Relaxed structures: P-3m1 PtTe2(0001) on P63/mmc MoS2(0001)

4 cells of PtTe2(0001) on 7 of MoS2(0001), with [1-210] along [5-4-10]; the film is strained by +3.9% and +3.9% in the plane and −5.6% along its normal. The learned potential PET-MAD placed the film on the substrate, for up to three pairs of terminations. DFT then relaxed up to 6 Å on each side of the interface, with the rest of the substrate held and the rest of the film rigid, and the same atoms of each slab alone.

The interface (28 Mo, 12 Pt, 56 S and 24 Te atoms), relaxed in r2SCAN+rVV10:
120
Lattice="-1.5874 8.2483 0 -6.3495 -5.4989 0 0 0 51.2" pbc="T T F"
S -6.351 -1.832 6.786
S -3.176 -1.832 6.786
S -4.763 0.918 6.786
S -1.589 0.918 6.786
S -6.351 3.667 6.786
S -3.176 3.667 6.786
S -1.589 6.417 6.786
Mo -6.352 -3.666 8.342
Mo -4.764 -0.916 8.342
Mo -1.59 -0.916 8.342
Mo -6.352 1.833 8.342
Mo -3.177 1.833 8.342
Mo -4.764 4.583 8.342
Mo -1.59 4.583 8.342
S -6.352 -1.831 9.898
S -3.177 -1.831 9.898
S -4.764 0.918 9.898
S -1.589 0.918 9.898
S -6.352 3.668 9.898
S -3.177 3.668 9.898
S -1.589 6.417 9.898
S -6.349 -3.666 12.947
S -4.762 -0.916 12.947
S -1.587 -0.916 12.947
S -6.349 1.833 12.947
S -3.175 1.833 12.947
S -4.762 4.582 12.947
S -1.587 4.582 12.947
Mo -6.349 -1.833 14.503
Mo -3.175 -1.833 14.503
Mo -4.762 0.916 14.503
Mo -1.587 0.916 14.503
Mo -6.349 3.666 14.503
Mo -3.175 3.666 14.503
Mo -1.587 6.415 14.503
S -6.349 -3.666 16.059
S -4.762 -0.916 16.059
S -1.587 -0.916 16.059
S -6.349 1.833 16.059
S -3.175 1.833 16.059
S -4.762 4.582 16.059
S -1.587 4.582 16.059
S -6.349 -1.833 19.148
S -3.175 -1.833 19.148
S -4.762 0.916 19.148
S -1.587 0.916 19.148
S -6.349 3.666 19.148
S -3.175 3.666 19.148
S -1.587 6.415 19.148
Mo -6.349 -3.666 20.704
Mo -4.762 -0.916 20.704
Mo -1.587 -0.916 20.704
Mo -6.349 1.833 20.704
Mo -3.175 1.833 20.704
Mo -4.762 4.582 20.704
Mo -1.587 4.582 20.704
S -6.349 -1.833 22.26
S -3.175 -1.833 22.26
S -4.762 0.916 22.26
S -1.587 0.916 22.26
S -6.349 3.666 22.26
S -3.175 3.666 22.26
S -1.587 6.415 22.26
S -6.342 -3.669 25.316
S -4.761 -0.917 25.311
S -1.582 -0.915 25.304
S -6.337 1.831 25.313
S -3.167 1.822 25.31
S -4.757 4.574 25.3
S -1.574 4.583 25.303
Mo -3.162 3.661 26.85
Mo -6.343 -1.836 26.869
Mo -3.172 -1.84 26.852
Mo -4.754 0.912 26.872
Mo -1.581 0.913 26.868
Mo -6.341 3.661 26.867
Mo -1.581 6.417 26.858
S -6.34 -3.669 28.432
S -4.753 -0.927 28.425
S -1.595 -0.926 28.407
S -6.345 1.83 28.429
S -3.163 1.837 28.424
S -4.74 4.573 28.396
S -1.585 4.593 28.405
Te -4.571 0.851 31.737
Te -3.804 -3.262 31.768
Te -1.381 3.57 31.76
Te -2.168 7.731 31.761
Pt -2.982 -0.975 33.04
Pt -6.941 0.388 33.04
Pt -3.778 3.141 33.036
Pt -6.155 -3.734 33.075
Te -5.36 -1.443 34.334
Te -2.198 1.3 34.331
Te -6.153 2.665 34.329
Te -2.983 5.421 34.312
Te -3.76 -3.234 36.759
Te -0.585 -0.485 36.759
Te -4.553 0.89 36.759
Te -1.379 3.639 36.759
Pt -6.14 -3.693 38.039
Pt -2.965 -0.944 38.039
Pt -6.934 0.431 38.039
Pt -3.759 3.18 38.039
Te -5.345 -1.402 39.321
Te -2.17 1.347 39.321
Te -6.139 2.722 39.321
Te -2.964 5.471 39.321
Te -3.763 -3.24 41.839
Te -0.588 -0.491 41.839
Te -4.557 0.884 41.839
Te -1.382 3.633 41.839
Pt -6.143 -3.699 43.123
Pt -2.968 -0.95 43.123
Pt -6.936 0.425 43.123
Pt -3.762 3.174 43.123
Te -5.348 -1.409 44.416
Te -2.174 1.341 44.416
Te -6.142 2.715 44.416
Te -2.967 5.465 44.416

The strained slab of P-3m1 PtTe2(0001) alone (12 Pt and 24 Te atoms), relaxed in r2SCAN+rVV10:
36
Lattice="-1.5874 8.2483 0 -6.3495 -5.4989 0 0 0 25.92" pbc="T T F"
Te -4.57 0.818 6.623
Te -1.395 3.568 6.624
Te -5.364 4.943 6.624
Te -2.189 7.692 6.623
Pt -6.158 -3.763 7.926
Pt -2.982 -1.013 7.926
Pt -6.951 0.361 7.926
Pt -3.776 3.11 7.926
Te -5.367 -1.483 9.206
Te -2.192 1.266 9.207
Te -6.161 2.641 9.206
Te -2.986 5.39 9.206
Te -4.558 0.844 11.684
Te -1.383 3.593 11.684
Te -5.351 4.968 11.684
Te -2.177 7.717 11.684
Pt -6.144 -3.74 12.965
Pt -2.97 -0.99 12.965
Pt -6.938 0.385 12.965
Pt -3.764 3.134 12.965
Te -5.349 -1.448 14.246
Te -2.175 1.301 14.246
Te -6.143 2.676 14.246
Te -2.968 5.425 14.246
Te -4.561 0.838 16.764
Te -1.387 3.587 16.764
Te -5.355 4.962 16.764
Te -2.18 7.711 16.764
Pt -6.147 -3.745 18.049
Pt -2.972 -0.996 18.049
Pt -6.941 0.379 18.049
Pt -3.766 3.128 18.049
Te -5.353 -1.455 19.341
Te -2.178 1.294 19.341
Te -6.146 2.669 19.341
Te -2.972 5.419 19.341
